Relaxed surfaces of CoGa3 (P42/mnm)

Miller indices refer to the conventional cell with roughly a = 6.2 Å, c = 6.4 Å. A slab's termination, or an adsorbate's site, needn't be the most stable one. Unless it was free, the lattice is the bulk crystal's, which may come from another functional.

A (301) slab (24 Co and 72 Ga atoms), relaxed in r2SCAN:
96
Lattice="6.1792 0 0 0 20.1813 0 0 0 25.7848" pbc="T T F"
Ga 1.063 3.152 6.719
Ga 3.93 0.217 7.338
Ga 5.248 10.229 7.397
Ga 0.851 17.297 7.501
Ga 2.149 7.029 7.602
Ga 0.17 5.253 7.801
Ga 0.746 0.076 7.938
Co 2.338 1.763 7.948
Co 0.689 11.766 7.985
Ga 2.23 10.01 8.106
Ga 2.626 15.54 8.085
Co 3.986 8.471 8.205
Co 5.238 18.682 8.184
Ga 4.024 3.235 8.367
Ga 5.25 13.311 8.398
Ga 0.008 8.028 8.828
Ga 3.027 18.257 8.843
Ga 2.115 13.112 9.308
Ga 5.172 16.558 9.304
Ga 4.038 6.406 9.378
Ga 0.988 2.971 9.511
Ga 3.039 0.936 9.927
Co 5.233 4.467 9.946
Co 4.007 14.588 9.892
Co 2.097 7.905 9.966
Ga 0.06 11.027 9.961
Co 0.945 17.968 9.955
Ga 3.955 9.38 10.348
Ga 5.339 19.537 10.337
Ga 0.998 5.888 10.405
Ga 2.121 16.102 10.641
Ga 6.171 14.321 10.845
Ga 3.123 4.183 10.947
Ga 5.237 2.433 11.318
Ga 3.985 12.565 11.278
Ga 2.134 19.177 11.532
Ga 0.919 9.08 11.559
Co 2.098 14.02 11.824
Co 0.986 3.912 11.852
Ga 3.048 7.237 11.947
Ga 6.096 17.325 11.92
Co 4.042 0.486 11.988
Co 5.178 10.609 11.967
Ga 5.26 5.401 12.254
Ga 4.051 15.422 12.283
Ga 2.1 1.916 12.406
Ga 0.897 12.089 12.43
Ga 6.15 0.158 12.905
Ga 3.06 10.353 12.88
Ga 5.19 8.595 13.378
Ga 3.987 18.603 13.355
Ga 2.17 5.111 13.531
Ga 0.961 15.27 13.502
Ga 6.137 3.274 13.838
Co 0.953 10.025 13.797
Co 2.088 20.084 13.818
Co 4.075 6.599 13.933
Ga 3.006 13.367 13.865
Co 5.187 16.673 13.961
Ga 4.009 1.431 14.226
Ga 5.223 11.516 14.253
Ga 2.148 8.078 14.466
Ga 0.895 18.128 14.506
Ga 0.033 6.328 14.838
Ga 3.081 16.372 14.94
Ga 5.211 14.59 15.144
Ga 0.865 1.131 15.437
Ga 4.087 4.623 15.38
Ga 2.25 11.156 15.448
Co 5.186 2.606 15.819
Co 2.144 6.044 15.839
Co 4.035 12.725 15.829
Ga 3.15 19.665 15.823
Ga 6.129 9.575 15.857
Co 0.917 16.105 15.893
Ga 4.078 7.54 16.274
Ga 0.949 4.105 16.407
Ga 2.083 14.134 16.48
Ga 5.205 17.58 16.476
Ga 6.116 12.436 16.941
Ga 3.098 2.484 16.957
Ga 0.935 7.276 17.417
Ga 2.16 17.382 17.386
Co 0.896 2.04 17.579
Co 2.149 12.011 17.601
Ga 5.319 0.501 17.679
Ga 5.716 15.153 17.699
Co 5.427 8.749 17.837
Ga 3.836 10.435 17.847
Co 3.778 18.926 17.8
Ga 3.26 5.258 17.983
Ga 5.238 3.482 18.183
Ga 3.94 13.396 18.283
Ga 2.158 0.282 18.387
Ga 0.841 10.294 18.447
Ga 4.153 7.36 19.066

A (112) slab (16 Co and 48 Ga atoms), relaxed in r2SCAN with the first 28 atoms held:
64
Lattice="8.7387 0 0 0 10.834 0 0 0 23.8845" pbc="T T F"
Co 4.369 9.995 9.933
Ga 3.042 1.178 10.378
Ga 5.697 1.178 10.378
Ga 2.185 3.916 10.418
Ga 6.554 3.916 10.418
Ga 2.185 9.333 10.418
Ga 6.554 9.333 10.418
Ga 1.328 6.654 10.458
Ga 7.411 6.654 10.458
Co 0 8.671 10.903
Ga 0 0.166 11.243
Ga 4.369 5.524 11.162
Co 1.364 2.154 11.709
Co 7.374 2.154 11.709
Ga 0 4.142 12.175
Ga 4.369 9.618 12.256
Co 0 6.471 12.515
Ga 2.185 0.392 13
Ga 6.554 0.392 13
Ga 3.042 3.13 13.041
Ga 5.697 3.13 13.041
Ga 2.185 5.809 13
Ga 6.554 5.809 13
Ga 1.328 8.488 12.96
Ga 7.411 8.488 12.96
Co 4.369 5.147 13.485
Ga 0 2 13.745
Ga 4.369 7.476 13.825
Ga 4.369 6.3 7.032
Ga 0 0.454 7.454
Ga 2.229 1.938 7.476
Ga 6.509 1.938 7.476
Co 0 2.788 7.518
Ga 1.412 4.576 7.803
Ga 7.327 4.576 7.803
Ga 2.164 7.61 7.796
Ga 6.575 7.61 7.796
Ga 2.976 10.213 7.868
Ga 5.763 10.213 7.868
Co 4.369 1.36 8.365
Ga 0 8.961 8.353
Ga 4.369 3.714 8.505
Co 2.996 5.69 9.115
Co 5.743 5.69 9.115
Ga 4.369 7.668 9.602
Ga 0 2.378 9.725
Co 2.994 9.444 14.314
Co 5.744 9.444 14.314
Ga 4.369 0.588 14.848
Ga 0 6.35 14.767
Co 4.369 2.923 15.04
Ga 3.02 4.879 15.637
Ga 5.718 4.879 15.637
Ga 1.36 10.507 15.587
Ga 7.379 10.507 15.587
Co 0 1.513 15.934
Ga 2.258 2.269 15.932
Ga 6.481 2.269 15.932
Ga 2.31 7.699 15.887
Ga 6.429 7.699 15.887
Ga 4.369 9.169 16.502
Ga 0 3.741 16.578
Co 1.156 5.864 16.602
Co 7.583 5.864 16.602

A (211) slab (20 Co and 60 Ga atoms), relaxed in r2SCAN with the first 28 atoms held:
80
Lattice="8.8991 0 0 -0.318 10.8293 0 0 0 26.7063" pbc="T T F"
Ga 2.522 10.497 11.084
Ga 0.305 8.037 11.318
Ga 6.218 4.423 11.543
Co 3.78 4.168 11.688
Ga 4.144 1.849 11.855
Ga 0 5.289 12.085
Ga -0.159 10.703 12.085
Ga 4.755 8.728 12.314
Co 5.119 6.409 12.481
Ga 2.681 6.154 12.626
Ga 8.594 2.541 12.851
Ga 6.377 0.08 13.085
Co 3.621 10.684 13.273
Ga 2.304 3.463 13.353
Co 0.67 7.071 13.433
Ga 2.145 8.877 13.353
Ga 7.131 6.846 13.622
Ga 4.914 4.385 13.856
Ga 1.927 0.771 14.08
Co 8.388 0.516 14.226
Ga 8.435 9.027 14.393
Ga 4.609 1.637 14.622
Ga 4.45 7.052 14.622
Ga 0.464 5.077 14.851
Co 0.829 2.757 15.018
Ga 7.29 2.502 15.164
Ga 3.985 9.718 15.388
Ga 1.768 7.258 15.622
Ga 4.672 5.194 7.24
Ga 0.364 1.332 7.258
Ga 2.711 2.724 7.481
Co 5.032 2.952 7.562
Ga 8.32 9.777 7.76
Ga 1.996 5.427 7.9
Ga 7.249 3.232 8.137
Ga 5.985 7.479 8.103
Co 3.663 7.084 8.22
Ga 2.104 10.691 8.179
Co 0.697 3.49 8.42
Ga 4.851 0.937 8.706
Ga 1.494 8.002 8.707
Ga 8.451 5.52 9.095
Co 8.014 7.861 9.175
Ga 4.064 9.137 9.266
Ga 4.5 3.661 9.578
Ga 0.448 1.546 9.887
Co 0.516 10.032 10.007
Ga 6.952 9.783 10.153
Ga 3.955 6.25 10.308
Ga 1.784 3.845 10.471
Ga 6.697 1.755 10.708
Co 8.232 3.521 10.736
Ga 6.592 7.058 10.803
Co 4.95 10.732 10.884
Co 8.254 7.011 15.892
Ga 6.613 10.66 15.895
Co 5.265 3.413 15.951
Ga 6.805 5.161 16.004
Ga 2.799 3.111 16.214
Ga 0.656 0.674 16.388
Co 3.802 7.715 16.728
Ga 6.209 7.942 16.672
Ga 0.068 3.235 17.132
Ga 4.247 5.372 17.053
Ga 5.03 1.436 17.438
Ga 0.205 8.58 17.485
Co 5.144 9.933 17.533
Ga 2.648 9.715 17.751
Ga 8.676 5.935 18.038
Co 3.862 3.341 18.226
Co 0.594 10.649 18.469
Ga 6.163 3.718 18.627
Ga 7.194 10.277 18.603
Ga 2.601 6.65 18.676
Ga 2.613 1.437 18.879
Co 8.4 3.943 19.14
Ga 1.883 4.139 19.181
Ga 4.489 8.267 19.16
Ga 8.8 1.712 19.439
Ga 4.734 0.062 19.981

A (113) slab (24 Co and 72 Ga atoms), relaxed in r2SCAN with the first 36 atoms held:
96
Lattice="8.7387 0 0 4.3693 14.5887 0 0 0 25.1519" pbc="T T F"
Co 4.369 10.774 10.395
Ga 7.411 14.155 10.47
Ga 10.066 14.155 10.47
Ga 4.369 6.091 10.846
Ga 2.185 2.254 10.994
Ga 6.554 2.254 10.994
Ga 4.369 13.006 11.142
Ga 7.411 4.941 11.518
Ga 10.066 4.941 11.518
Co 4.369 8.322 11.593
Ga 8.739 11.466 11.894
Co 1.364 0.291 11.953
Co 7.374 0.291 11.953
Ga 4.369 3.705 12.012
Ga 6.554 7.585 11.953
Ga 10.923 7.585 11.953
Co 8.739 6.848 12.313
Ga 5.697 10.229 12.388
Ga 11.78 10.229 12.388
Ga 8.739 2.165 12.764
Ga 6.554 12.917 12.912
Ga 10.923 12.917 12.912
Ga 8.739 9.08 13.06
Ga 3.042 1.016 13.436
Ga 5.697 1.016 13.436
Co 8.739 4.397 13.511
Ga 4.369 7.54 13.812
Ga 2.185 3.659 13.871
Ga 6.554 3.659 13.871
Co 7.374 10.954 13.871
Co 10.103 10.954 13.871
Ga 4.369 14.368 13.93
Co 4.369 2.922 14.231
Ga 7.411 6.303 14.306
Ga 10.066 6.303 14.306
Ga 8.739 12.828 14.682
Ga 6.395 10.066 7.23
Ga 11.082 10.066 7.23
Ga 8.739 6.436 7.485
Ga 4.369 14.026 7.474
Ga 7.342 12.825 7.711
Ga 10.135 12.825 7.711
Ga 2.244 0.921 7.801
Ga 6.494 0.921 7.801
Ga 4.369 11.619 7.909
Co 8.739 1.684 7.953
Ga 4.369 4.865 8
Co 7.424 8.232 8.287
Co 10.053 8.232 8.287
Co 4.369 0.106 8.524
Ga 1.331 3.508 8.526
Ga 7.407 3.508 8.526
Ga 2.307 6.154 8.714
Ga 6.431 6.154 8.714
Ga 8.739 10.123 8.774
Ga 4.369 2.366 9.145
Ga 3.043 8.822 9.637
Ga 5.696 8.822 9.637
Co 8.739 12.282 9.767
Ga 6.533 11.495 9.933
Ga 10.944 11.495 9.933
Ga 8.739 0.838 10.033
Co 2.998 4.218 10.045
Co 5.741 4.218 10.045
Ga 8.739 7.613 10.131
Ga 6.486 9.036 14.895
Ga 10.991 9.036 14.895
Ga 4.369 5.1 15.1
Co 4.369 0.505 15.328
Ga 5.723 11.641 15.398
Ga 11.754 11.641 15.398
Ga 8.739 3.974 15.732
Co 3.006 6.982 15.763
Co 5.733 6.982 15.763
Ga 8.739 10.372 15.785
Ga 6.703 14.303 16.139
Ga 10.774 14.303 16.139
Co 4.369 13.526 16.193
Ga 3.02 2.321 16.304
Ga 5.719 2.321 16.304
Ga 4.369 8.783 16.716
Ga 8.739 1.12 16.96
Ga 2.347 5.04 17.075
Ga 6.392 5.04 17.075
Ga 7.412 7.728 17.19
Ga 10.065 7.728 17.19
Co 4.369 11.024 17.321
Co 1.162 3.135 17.439
Co 7.577 3.135 17.439
Co 8.739 9.492 17.864
Ga 4.369 6.433 18.013
Ga 5.957 12.662 17.998
Ga 11.52 12.662 17.998
Ga 6.46 10.101 18.153
Ga 11.018 10.101 18.153
Ga 8.739 11.831 18.273

A (101) slab (12 Co and 36 Ga atoms), relaxed in r2SCAN:
48
Lattice="6.1792 0 0 0 8.8991 0 0 0 27.3601" pbc="T T F"
Ga 0.902 4.492 7.297
Ga 0.176 7.127 7.274
Ga 2.202 8.805 7.447
Ga 3.046 4.556 8.512
Ga 5.186 2.894 8.589
Co 5.262 5.358 8.589
Co 4.035 0.805 8.693
Ga 4.031 7.313 8.811
Ga 0.028 0.265 9.146
Ga 2.217 2.055 9.42
Ga 1.023 6.314 9.722
Co 0.921 3.934 9.914
Co 2.107 8.403 9.996
Ga 5.101 4.951 10.886
Ga 3.994 0.589 11.023
Ga 6.159 2.379 11.333
Ga 3.089 6.857 11.403
Ga 2.149 4.296 11.856
Ga 0.945 8.783 11.964
Co 5.199 0.988 12.998
Co 4.043 5.421 12.952
Ga 4.028 2.997 13.33
Ga 5.204 7.458 13.327
Ga 0.007 4.779 13.595
Ga 3.097 0.306 13.765
Ga 0.939 2.089 14.03
Ga 2.115 6.527 14.033
Co 2.11 4.098 14.362
Co 0.954 8.563 14.408
Ga 4.034 5.201 15.396
Ga 5.239 0.79 15.505
Ga 3.07 2.707 16.027
Ga 0 7.127 15.957
Ga 0.905 4.497 16.337
Ga 2.011 0.134 16.474
Co 4.01 1.152 17.446
Co 5.197 5.582 17.364
Ga 4.112 7.67 17.638
Ga 5.307 3.03 17.941
Ga 3.118 4.821 18.215
Ga 0.941 6.672 18.55
Co 0.945 4.28 18.667
Ga 6.135 0.53 18.848
Ga 2.097 2.192 18.771
Co 2.172 8.627 18.771
Ga 5.292 5.18 19.913
Ga 3.992 0.593 20.063
Ga 3.266 6.858 20.086

A (213) slab (28 Co and 84 Ga atoms), relaxed in r2SCAN with the first 42 atoms held:
112
Lattice="10.834 0 0 3.5243 13.36 0 0 0 26.462" pbc="T T F"
Ga 12.573 11.968 11.005
Ga 11.19 7.485 11.155
Ga 10.178 4.334 11.415
Ga 2.023 5.182 11.542
Ga 7.44 5.182 11.542
Co 2.685 7.419 11.488
Co 1.362 2.945 11.595
Ga 4.702 6.031 11.668
Ga 3.69 2.879 11.929
Co 5.678 1.451 12.123
Ga 5.832 11.756 12.078
Ga 4.702 8.636 12.181
Ga 7.44 9.469 12.386
Ga 12.857 9.469 12.386
Ga 10.178 10.302 12.591
Co 5.678 4.128 12.65
Ga 9.048 7.182 12.695
Ga 7.666 2.699 12.844
Ga 10.178 12.907 13.105
Ga 3.916 0.396 13.231
Ga 9.333 0.396 13.231
Co 9.995 2.633 13.178
Co 12.196 11.519 13.284
Ga 1.178 1.245 13.357
Ga 3.69 11.453 13.618
Ga 2.308 6.97 13.767
Co 5.678 10.024 13.812
Ga 1.178 3.85 13.871
Ga 3.916 4.683 14.076
Ga 9.333 4.683 14.076
Ga 6.654 5.516 14.281
Co 5.678 12.701 14.339
Ga 5.524 2.395 14.384
Ga 7.666 11.273 14.533
Ga 6.654 8.121 14.794
Ga 3.916 8.97 14.92
Ga 9.333 8.97 14.92
Co 9.995 11.207 14.867
Co 8.671 6.733 14.974
Ga 12.012 9.818 15.047
Ga 11 6.667 15.307
Ga 9.618 2.184 15.457
Ga 13.302 12.692 7.056
Ga 6.613 11.316 7.432
Ga 4.067 10.634 7.529
Ga 5.493 1.481 7.761
Ga 11.065 1.337 7.98
Ga 2.843 0.621 8.093
Ga 8.141 2.2 8.317
Co 6.33 3.624 8.276
Ga 3.994 3.749 8.281
Ga 10.747 12.375 8.335
Co 8.366 12.671 8.299
Ga 5.553 5.854 8.644
Ga 9.682 7.795 8.552
Ga 8.132 4.937 8.818
Co 12.856 11.095 8.841
Ga 1.642 3.296 9.029
Ga 11.203 5.598 8.99
Ga 2.999 6.334 9.228
Co 9.2 0.372 9.293
Ga 10.961 9.858 9.449
Ga 2.91 9.07 9.626
Ga 3.934 12.357 9.602
Ga 5.641 9.918 9.729
Ga 8.343 10.8 9.777
Co 6.266 12.196 9.884
Co 4.916 7.729 9.977
Ga 7.273 7.664 10.129
Ga 5.914 3.186 10.445
Co 9.224 6.204 10.435
Ga 4.682 0.151 10.45
Ga 7.35 0.841 10.604
Ga 2.021 0.94 10.648
Ga 10.209 1.686 10.913
Co 9.231 8.913 10.942
Co 2.118 5.249 15.46
Ga 11.974 12.489 15.538
Ga 3.971 13.289 15.836
Ga 5.463 10.968 16.048
Ga 9.293 13.156 16.009
Ga 3.138 0.608 16.073
Co 2.142 7.935 16.117
Ga 3.065 3.264 16.318
Ga 4.113 6.5 16.284
Co 6.443 6.487 16.475
Co 5.088 1.949 16.6
Ga 8.342 5.032 16.793
Ga 5.685 4.292 16.901
Ga 11.134 4.316 16.863
Ga 7.405 1.778 16.966
Ga 9.98 10.697 17.07
Co 9.446 0.438 17.171
Ga 8.386 7.664 17.366
Co 9.31 3.079 17.555
Ga 3.195 9.349 17.631
Ga 1.955 6.105 17.827
Ga 11.197 8.203 17.779
Ga 5.797 8.371 17.791
Ga 11.308 1.815 18.115
Co 2.876 1.682 18.167
Co 5.048 10.588 18.222
Ga 3.216 12.023 18.196
Ga 11.324 12.802 18.544
Ga 4.874 0.291 18.681
Co 9.393 9.292 18.676
Ga 5.795 12.811 18.671
Ga 7.296 10.483 18.817
Ga 2.682 3.927 18.892
Ga 5.056 2.841 18.999
Co 9.441 11.591 19.041
Ga 7.619 3.381 19.12

A (211) slab (20 Co and 60 Ga atoms), relaxed in r2SCAN with the first 27 atoms held:
80
Lattice="8.8991 0 0 -0.318 10.8293 0 0 0 26.4772" pbc="T T F"
Ga 2.522 10.497 11.084
Ga 0.305 8.037 11.318
Ga 6.218 4.423 11.543
Co 3.78 4.168 11.688
Ga 4.144 1.849 11.855
Ga 0 5.289 12.085
Ga -0.159 10.703 12.085
Ga 4.755 8.728 12.314
Co 5.119 6.409 12.481
Ga 2.681 6.154 12.626
Ga 8.594 2.541 12.851
Ga 6.377 0.08 13.085
Co 3.621 10.684 13.273
Ga 2.304 3.463 13.353
Co 0.67 7.071 13.433
Ga 2.145 8.877 13.353
Ga 7.131 6.846 13.622
Ga 4.914 4.385 13.856
Ga 1.927 0.771 14.08
Co 8.388 0.516 14.226
Ga 8.435 9.027 14.393
Ga 4.609 1.637 14.622
Ga 4.45 7.052 14.622
Ga 0.464 5.077 14.851
Co 0.829 2.757 15.018
Ga 7.29 2.502 15.164
Ga 3.985 9.718 15.388
Ga 8.673 6.865 6.789
Ga 0.355 1.384 7.237
Ga 4.669 5.194 7.26
Ga 2.723 2.755 7.498
Co 5.038 2.954 7.561
Ga 1.939 5.472 7.788
Ga 8.343 9.857 7.786
Ga 5.947 7.462 8.063
Ga 7.241 3.233 8.166
Co 3.647 7.093 8.213
Ga 2.106 10.711 8.169
Co 0.693 3.497 8.403
Ga 4.855 0.94 8.697
Ga 1.565 8.05 8.836
Co 8.016 7.836 9.099
Ga 4.103 9.156 9.241
Ga 8.446 5.471 9.255
Ga 4.511 3.651 9.585
Ga 0.479 1.547 9.894
Co 0.515 10.024 10.005
Ga 6.956 9.767 10.152
Ga 3.938 6.246 10.301
Ga 1.801 3.851 10.447
Ga 6.703 1.742 10.707
Co 8.233 3.515 10.733
Ga 6.568 7.076 10.777
Co 4.949 10.728 10.881
Ga 1.764 7.309 15.699
Co 5.271 3.407 15.938
Co 8.255 7.018 15.892
Ga 6.601 10.679 15.884
Ga 6.799 5.153 15.954
Ga 2.818 3.101 16.201
Ga 0.636 0.692 16.385
Ga 6.208 7.949 16.639
Co 3.806 7.709 16.735
Ga 4.243 5.366 16.977
Ga 0.105 3.266 17.136
Ga 0.201 8.645 17.464
Co 5.151 9.92 17.495
Ga 5.027 1.4 17.574
Ga 2.704 9.695 17.912
Ga 8.556 5.966 17.999
Co 3.889 3.355 18.206
Co 0.586 10.689 18.462
Ga 6.193 3.727 18.633
Ga 7.168 10.303 18.598
Ga 2.591 1.489 18.798
Ga 3.039 6.588 18.911
Co 8.453 4.015 19.137
Ga 1.933 4.242 19.177
Ga 4.755 8.392 19.24
Ga 8.83 1.763 19.452

A (301) slab (24 Co and 72 Ga atoms), relaxed in r2SCAN with the first 36 atoms held:
96
Lattice="6.1792 0 0 0 20.1813 0 0 0 25.366" pbc="T T F"
Ga 3.09 4.205 10.513
Ga 0 14.295 10.513
Ga 5.24 2.44 10.932
Ga 4.028 12.531 10.932
Ga 0.939 9.112 11.105
Ga 2.151 19.202 11.105
Co 0.965 3.909 11.431
Co 2.125 14 11.431
Ga 3.09 7.253 11.493
Ga 0 17.343 11.493
Co 4.054 0.506 11.555
Co 5.215 10.596 11.555
Ga 5.24 5.394 11.882
Ga 4.028 15.484 11.882
Ga 2.151 1.975 12.055
Ga 0.939 12.065 12.055
Ga 0 0.21 12.474
Ga 3.09 10.301 12.474
Ga 5.24 8.537 12.892
Ga 4.028 18.627 12.892
Ga 2.151 5.117 13.066
Ga 0.939 15.208 13.066
Co 0.965 10.006 13.392
Co 2.125 20.096 13.392
Ga 0 3.259 13.454
Co 4.054 6.602 13.516
Ga 3.09 13.349 13.454
Co 5.215 16.693 13.516
Ga 4.028 1.4 13.842
Ga 5.24 11.49 13.842
Ga 2.151 8.071 14.016
Ga 0.939 18.162 14.016
Ga 0 6.307 14.434
Ga 3.09 16.397 14.434
Ga 4.028 4.543 14.853
Ga 5.24 14.633 14.853
Ga 3.978 0.193 6.95
Ga 5.291 10.284 6.95
Ga 2.244 7.128 7.064
Ga 0.845 17.219 7.064
Co 2.368 1.72 7.579
Co 0.722 11.81 7.579
Ga 0.455 5.384 7.674
Ga 2.279 10.073 7.672
Ga 2.635 15.475 7.674
Ga 0.811 20.163 7.672
Co 4.025 8.53 7.768
Co 5.244 18.621 7.768
Ga 3.973 3.269 8.004
Ga 5.296 13.36 8.004
Ga 0.05 8.111 8.382
Ga 3.04 18.202 8.382
Ga 4.073 6.435 8.919
Ga 5.196 16.526 8.919
Ga 0.942 3.003 8.953
Ga 2.148 13.094 8.953
Ga 3.029 0.979 9.545
Co 5.24 4.484 9.521
Co 2.118 7.898 9.507
Ga 0.061 11.069 9.545
Co 4.029 14.574 9.521
Co 0.972 17.988 9.507
Ga 3.979 9.385 9.925
Ga 5.29 19.476 9.925
Ga 0.963 5.996 10.205
Ga 2.127 16.086 10.205
Ga 0.844 1.071 15.038
Ga 2.245 11.162 15.038
Co 5.205 2.609 15.409
Co 2.131 6.02 15.404
Ga 6.113 9.533 15.415
Co 4.064 12.7 15.409
Co 0.959 16.111 15.404
Ga 3.156 19.624 15.415
Ga 4.063 7.513 15.857
Ga 5.206 17.604 15.857
Ga 0.962 4.062 16.019
Ga 2.127 14.153 16.019
Ga 3.11 2.457 16.556
Ga 6.159 12.548 16.556
Ga 0.949 7.271 16.992
Ga 2.14 17.362 16.992
Co 0.907 1.96 17.182
Co 2.182 12.051 17.182
Ga 5.39 0.383 17.409
Co 5.431 8.74 17.402
Ga 3.879 10.474 17.409
Co 3.838 18.83 17.402
Ga 3.279 5.205 17.526
Ga 5.99 15.296 17.526
Ga 5.246 3.385 17.787
Ga 4.022 13.476 17.787
Ga 2.24 0.224 17.969
Ga 0.85 10.315 17.969
Ga 4.166 7.322 18.62
Ga 5.103 17.413 18.62

A (112) slab (16 Co and 48 Ga atoms), relaxed in r2SCAN with the first 27 atoms held:
64
Lattice="8.7387 0 0 0 10.834 0 0 0 24.2707" pbc="T T F"
Ga 2.185 2.023 10.337
Ga 6.554 2.023 10.337
Ga 1.328 4.702 10.297
Ga 7.411 4.702 10.297
Ga 2.185 7.44 10.337
Ga 6.554 7.44 10.337
Ga 3.042 10.178 10.378
Ga 5.697 10.178 10.378
Co 4.369 1.362 10.822
Ga 0 9.048 11.082
Ga 4.369 3.69 11.162
Co 3.005 5.678 11.629
Co 5.734 5.678 11.629
Ga 4.369 7.666 12.095
Ga 0 2.308 12.175
Co 4.369 9.995 12.435
Ga 3.042 1.178 12.88
Ga 5.697 1.178 12.88
Ga 2.185 3.916 12.92
Ga 6.554 3.916 12.92
Ga 2.185 9.333 12.92
Ga 6.554 9.333 12.92
Ga 1.328 6.654 12.96
Ga 7.411 6.654 12.96
Co 0 8.671 13.405
Ga 0 0.166 13.745
Ga 4.369 5.524 13.665
Ga 0 9.706 6.803
Co 4.369 6.443 7.444
Ga 2.046 0.358 7.641
Ga 6.693 0.358 7.641
Ga 2.237 5.43 7.55
Ga 6.501 5.43 7.55
Ga 2.944 8.192 7.722
Ga 5.795 8.192 7.722
Ga 1.29 2.833 7.757
Ga 7.448 2.833 7.757
Co 0 4.875 8.275
Ga 4.369 0.983 8.404
Ga 0 7.26 8.398
Co 1.354 9.238 9.054
Co 7.384 9.238 9.054
Ga 0 0.4 9.483
Ga 4.369 5.852 9.596
Co 0 2.738 9.939
Co 1.36 2.149 14.186
Co 7.378 2.149 14.186
Ga 0 4.123 14.731
Ga 4.369 9.563 14.662
Co 0 6.43 14.932
Ga 1.346 8.371 15.506
Ga 7.392 8.371 15.506
Ga 3.051 3.091 15.555
Ga 5.688 3.091 15.555
Ga 1.967 0.446 15.838
Ga 6.771 0.446 15.838
Co 4.369 5.026 15.847
Ga 2.149 5.793 15.812
Ga 6.589 5.793 15.812
Ga 0 1.964 16.352
Ga 4.369 7.345 16.49
Co 3.105 9.415 16.531
Co 5.633 9.415 16.531
Ga 4.369 0.564 16.883

A (213) slab (28 Co and 84 Ga atoms), relaxed in r2SCAN with the first 38 atoms held:
112
Lattice="10.834 0 0 3.5243 13.36 0 0 0 25.5846" pbc="T T F"
Ga 3.69 11.453 10.902
Ga 2.308 6.97 11.051
Co 5.678 10.024 11.096
Ga 1.178 3.85 11.155
Ga 3.916 4.683 11.36
Ga 9.333 4.683 11.36
Ga 6.654 5.516 11.565
Co 5.678 12.701 11.623
Ga 5.524 2.395 11.668
Ga 7.666 11.273 11.817
Ga 6.654 8.121 12.078
Ga 3.916 8.97 12.204
Ga 9.333 8.97 12.204
Co 9.995 11.207 12.151
Co 8.671 6.733 12.258
Ga 12.012 9.818 12.331
Ga 11 6.667 12.591
Ga 9.618 2.184 12.741
Co 2.154 5.238 12.785
Ga 12.012 12.424 12.844
Ga 3.916 13.257 13.049
Ga 9.333 13.257 13.049
Ga 3.13 0.73 13.254
Co 2.154 7.915 13.313
Ga 5.524 10.969 13.357
Ga 4.142 6.486 13.507
Ga 3.13 3.335 13.767
Co 6.471 6.421 13.84
Co 5.147 1.946 13.947
Ga 5.809 4.184 13.894
Ga 11.226 4.184 13.894
Ga 8.488 5.032 14.02
Ga 7.476 1.881 14.281
Ga 9.618 10.758 14.43
Co 9.464 0.452 14.475
Ga 8.488 7.637 14.533
Ga 5.809 8.47 14.738
Ga 11.226 8.47 14.738
Ga 2.691 8.644 6.756
Ga 5.507 10.117 6.886
Ga 11.165 9.67 6.986
Ga 8.285 10.724 7.187
Co 6.522 12.199 7.272
Ga 6.073 3.002 7.447
Ga 7.234 7.71 7.405
Co 4.877 7.976 7.375
Ga 4.729 0.218 7.744
Ga 1.952 0.905 7.725
Ga 7.735 0.926 7.956
Co 9.128 6.348 7.966
Ga 10.109 1.892 8.132
Ga 11.867 11.85 8.172
Ga 11.226 7.331 8.312
Co 9.256 8.912 8.26
Ga 7.269 5.1 8.351
Ga 2.065 5.147 8.539
Ga 10.253 4.445 8.634
Ga 4.727 6.035 8.836
Co 2.727 7.378 8.815
Co 1.365 2.912 8.902
Ga 3.732 2.895 9.103
Co 5.739 1.451 9.44
Ga 5.827 11.793 9.356
Ga 4.631 8.742 9.473
Ga 12.768 9.496 9.477
Ga 7.371 9.577 9.511
Co 5.677 4.122 9.934
Ga 10.175 10.247 9.918
Ga 7.711 2.817 10.03
Ga 8.947 7.226 10.011
Ga 3.901 0.379 10.426
Ga 9.351 0.39 10.397
Ga 1.19 1.208 10.55
Co 10.042 2.652 10.521
Ga 10.24 12.957 10.455
Co 12.2 11.505 10.59
Co 9.474 3.106 15.037
Ga 1.976 6.18 15.05
Ga 3.108 9.206 15.034
Ga 0.642 1.721 15.17
Ga 13.939 11.897 15.441
Co 2.952 1.673 15.527
Co 5.086 10.503 15.573
Ga 4.939 0.227 15.655
Ga 5.79 12.781 15.746
Ga 11.233 12.868 15.812
Ga 6.101 5.989 16.039
Ga 7.425 10.354 16.023
Co 9.448 9.049 16.141
Ga 4.953 2.924 16.225
Co 9.379 11.709 16.61
Ga 10.4 4.563 16.683
Ga 9.488 1.275 16.828
Ga 7.812 3.327 16.78
Ga 2.291 3.642 16.765
Ga 11.403 10.159 16.934
Co 1.53 5.779 17.211
Ga 10.432 7.149 17.166
Co 2.904 10.216 17.16
Ga 4.89 8.795 17.478
Co 5.959 4.381 17.642
Ga 2.305 7.941 17.659
Ga 7.823 8.156 17.76
Ga 3.355 1.216 17.886
Ga 3.875 5.64 17.858
Ga 4.918 11.412 17.922
Co 5.953 6.855 18.115
Ga 13.238 12.43 18.134
Ga 7.955 5.563 18.168
Ga 7.401 12.106 18.163
Ga 10.757 12.199 18.602
Ga 9.12 10.134 18.707
